Relaxed structures: P63/mmc Mo2GaC(0001) on Fm-3m K2S(111)

3 cells of Mo2GaC(0001) on 1 of K2S(111), with [01-10] along [10-1]; the film is strained by −1.3% and −1.3% in the plane and +1.7% along its normal. The learned potential PET-MAD placed the film on the substrate, for up to three pairs of terminations. DFT then relaxed up to 6 Å on each side of the interface, with the rest of the substrate held and the rest of the film rigid, and the same atoms of each slab alone.

The interface (6 C, 6 Ga, 10 K, 12 Mo and 5 S atoms), relaxed in r2SCAN+rVV10:
39
Lattice="5.2082 0 0 -2.6041 4.5104 0 0 0 44.8" pbc="T T F"
K 2.608 1.509 6.615
S 0.006 3.012 7.666
K 0.011 0.009 8.747
K -0.004 3.005 10.867
S 0 0 11.909
K 2.604 1.503 12.972
K 0 0 15.098
S 2.604 1.503 16.162
K 0 3.007 17.225
K 2.604 1.503 19.351
S 0 3.007 20.414
K 5.207 0 21.272
K -0.006 3.014 23.673
S 5.202 0.009 24.294
K 2.601 1.514 24.295
Mo 5.197 0.01 27.014
Mo 2.598 1.518 27.21
Mo -0.008 3.024 27.181
C 1.685 0.011 28.27
C -0.844 1.489 28.269
C 1.744 3.067 28.269
Mo 3.464 0.025 29.489
Mo 0.868 1.53 29.484
Mo -1.739 3.025 29.489
Ga -0.008 0.017 31.594
Ga 2.596 1.52 31.594
Ga -0.008 3.024 31.594
Mo 3.465 0.019 33.712
Mo 0.861 1.522 33.712
Mo -1.743 3.026 33.712
C 1.727 0.02 34.921
C -0.877 1.523 34.921
C 1.727 3.027 34.921
Mo -0.005 0.021 36.11
Mo 2.599 1.525 36.11
Mo -0.005 3.028 36.11
Ga 3.474 0.024 38.219
Ga 0.87 1.528 38.219
Ga -1.734 3.031 38.219

The strained slab of P63/mmc Mo2GaC(0001) alone (6 C, 6 Ga and 12 Mo atoms), relaxed in r2SCAN+rVV10:
24
Lattice="5.2082 0 0 -2.6041 4.5104 0 0 0 25.6" pbc="T T F"
Mo 5.194 0.015 7.288
Mo 2.59 1.518 7.288
Mo -0.014 3.022 7.287
C 1.726 0.02 8.415
C -0.879 1.525 8.415
C 1.724 3.027 8.415
Mo 3.464 0.025 9.633
Mo 0.86 1.528 9.633
Mo -1.745 3.032 9.633
Ga 5.195 0.017 11.735
Ga 2.591 1.52 11.735
Ga -0.013 3.024 11.735
Mo 3.46 0.019 13.854
Mo 0.856 1.522 13.854
Mo 3.46 3.026 13.854
C 1.722 0.02 15.063
C 4.326 1.523 15.063
C 1.722 3.027 15.063
Mo -0.01 0.021 16.251
Mo 2.594 1.525 16.251
Mo -0.01 3.028 16.251
Ga 3.469 0.024 18.361
Ga 0.865 1.528 18.361
Ga -1.739 3.031 18.361

The interface (6 C, 6 Ga, 10 K, 12 Mo and 5 S atoms), relaxed in r2SCAN+rVV10:
39
Lattice="5.2082 0 0 -2.6041 4.5104 0 0 0 48" pbc="T T F"
K 2.608 1.509 7.215
S 0.006 3.012 8.267
K 0.011 0.009 9.348
K -0.004 3.005 11.468
S 0 0 12.51
K 2.604 1.503 13.573
K 0 0 15.699
S 2.604 1.503 16.762
K 0 3.007 17.825
K 2.604 1.503 19.951
S 0 3.007 21.015
K 0.002 0.002 22.081
K 0.003 3.026 24.244
S 0.005 0.019 25.271
K 2.625 1.538 26.351
Ga -0.597 2.747 29.513
Ga 1.857 1.281 29.63
Ga 1.831 4.2 29.576
Mo 0.151 1.237 31.755
Mo 2.773 2.749 31.754
Mo 0.152 4.255 31.771
C 3.628 1.245 32.946
C 1.03 2.745 32.937
C -1.58 4.253 32.946
Mo 1.892 1.251 34.138
Mo -0.707 2.747 34.137
Mo 1.895 4.251 34.141
Ga 0.161 1.244 36.254
Ga 2.765 2.748 36.254
Ga 0.161 4.251 36.254
Mo 1.892 1.249 38.358
Mo -0.712 2.752 38.358
Mo 1.892 4.256 38.358
C 3.626 1.25 39.612
C 1.022 2.754 39.612
C -1.582 4.257 39.612
Mo 0.156 1.248 40.754
Mo 2.76 2.752 40.754
Mo 0.156 4.255 40.754

The strained slab of P63/mmc Mo2GaC(0001) alone (6 C, 6 Ga and 12 Mo atoms), relaxed in r2SCAN+rVV10:
24
Lattice="5.2082 0 0 -2.6041 4.5104 0 0 0 25.6" pbc="T T F"
Ga 1.903 1.243 7.194
Ga -0.701 2.747 7.193
Ga 1.903 4.25 7.193
Mo 0.166 1.24 9.362
Mo 2.77 2.743 9.362
Mo 0.166 4.247 9.363
C 3.639 1.242 10.551
C 1.036 2.745 10.551
C -1.569 4.249 10.551
Mo 1.905 1.245 11.746
Mo -0.699 2.748 11.746
Mo 1.905 4.252 11.746
Ga 0.169 1.241 13.862
Ga 2.773 2.744 13.862
Ga 0.169 4.248 13.862
Mo 1.901 1.246 15.966
Mo -0.703 2.749 15.966
Mo 1.901 4.253 15.966
C 3.635 1.247 17.22
C 1.031 2.751 17.22
C -1.573 4.254 17.22
Mo 0.164 1.245 18.361
Mo 2.768 2.749 18.361
Mo 0.164 4.252 18.361
